Relaxed crystal structures

Rb2NaInO3 (Cmme), relaxed in HSE06:
{"group": "Cmme", "cell": {"a": 6.668, "b": 11.635, "c": 7.05}, "sites": [["Rb", "4a", 0.25, 0, 0], ["Rb", "4g", 0, 0.25, 0.3394], ["Na", "4b", 0.25, 0, 0.5], ["In", "4g", 0, 0.25, 0.8228], ["O", "4e", 0.25, 0.25, 0], ["O", "8m", 0, 0.0997, 0.6764]]}

InAlSiO4 (P63), relaxed in HSE06:
{"group": "P6_3", "cell": {"a": 5.269, "c": 8.881}, "sites": [["In", "2a", 0, 0, 0.29], ["Al", "2b", "1/3", "2/3", 0.0619], ["Si", "2b", "1/3", "2/3", 0.4403], ["O", "6c", 0.5983, 0.0125, 0.9964], ["O", "2b", "1/3", "2/3", 0.2577]]}

Pb2InSbO6 (R3), relaxed in HSE06:
{"group": "R3", "cell": {"a": 5.798, "c": 14.203}, "sites": [["Pb", "3a", 0, 0, 0.275], ["Pb", "3a", 0, 0, 0.7743], ["In", "3a", 0, 0, 0.0084], ["Sb", "3a", 0, 0, 0.5039], ["O", "9b", 0.2345, 0.3635, 0.081], ["O", "9b", 0.7861, 0.6654, 0.9086]]}

ZnInGaO4 (P2/m), relaxed in HSE06:
{"group": "P2/m", "cell": {"a": 5.751, "b": 3.293, "c": 8.86, "beta": 103.08}, "sites": [["In", "1a", 0, 0, 0], ["In", "1e", 0.5, 0.5, 0], ["Ga", "2m", 0.7888, 0, 0.356], ["Zn", "2n", 0.2831, 0.5, 0.3468], ["O", "2m", 0.7103, 0, 0.1304], ["O", "2n", 0.2102, 0.5, 0.1163], ["O", "2m", 0.1218, 0, 0.3923], ["O", "2n", 0.6387, 0.5, 0.3792]]}

Li2InGaO4 (I-4), relaxed in HSE06:
{"group": "I-4", "cell": {"a": 4.541, "c": 9.164}, "sites": [["In", "2a", 0, 0, 0], ["Ga", "2c", 0, 0.5, 0.25], ["Li", "2b", 0, 0, 0.5], ["Li", "2d", 0, 0.5, 0.75], ["O", "8g", 0.2422, 0.2713, 0.1325]]}

Na2InGaO4 (I-4), relaxed in HSE06:
{"group": "I-4", "cell": {"a": 5.215, "c": 8.479}, "sites": [["In", "2a", 0, 0, 0], ["Ga", "2c", 0, 0.5, 0.25], ["Na", "2b", 0, 0, 0.5], ["Na", "2d", 0, 0.5, 0.75], ["O", "8g", 0.1903, 0.2685, 0.1324]]}

Pb2InNbO6 (R3), relaxed in HSE06:
{"group": "R3", "cell": {"a": 5.806, "c": 14.286}, "sites": [["Pb", "3a", 0, 0, 0.277], ["Pb", "3a", 0, 0, 0.7686], ["In", "3a", 0, 0, 0.0036], ["Nb", "3a", 0, 0, 0.5027], ["O", "9b", 0.2365, 0.3639, 0.0733], ["O", "9b", 0.7931, 0.6619, 0.9024]]}

Pb2InNbO6 (Imm2), relaxed in HSE06:
{"group": "Imm2", "cell": {"a": 5.926, "b": 8.153, "c": 5.914}, "sites": [["Pb", "4d", 0, 0.277, 0], ["In", "2a", 0, 0, 0.4419], ["Nb", "2b", 0, 0.5, 0.4536], ["O", "4c", 0.2582, 0, 0.1551], ["O", "4c", 0.2825, 0, 0.6538], ["O", "4d", 0, 0.2611, 0.3958]]}

Pb2InNbO6 (Cm), relaxed in HSE06:
{"group": "Cm", "cell": {"a": 8.355, "b": 8.159, "c": 4.217, "beta": 89.29}, "sites": [["Pb", "4b", 0.29, 0.2769, 0.6], ["In", "2a", 0.0267, 0, 0.0293], ["Nb", "2a", 0.5028, 0, 0.0521], ["O", "2a", 0.9714, 0, 0.5149], ["O", "2a", 0.509, 0, 0.4827], ["O", "2a", 0.2752, 0, -0.0216], ["O", "2a", 0.7387, 0, -0.0335], ["O", "4b", -0.0022, 0.2607, -0.028]]}

Pb2InNbO6 (Amm2), relaxed in HSE06:
{"group": "Amm2", "cell": {"a": 8.072, "b": 5.949, "c": 6.07}, "sites": [["Pb", "4c", 0.2258, 0, 0.56], ["In", "2a", 0, 0, -0.0026], ["Nb", "2b", 0.5, 0, 0.0236], ["O", "4c", 0.2681, 0, 0.9378], ["O", "4d", 0, 0.2779, 0.204], ["O", "4e", 0.5, 0.2415, 0.2098]]}
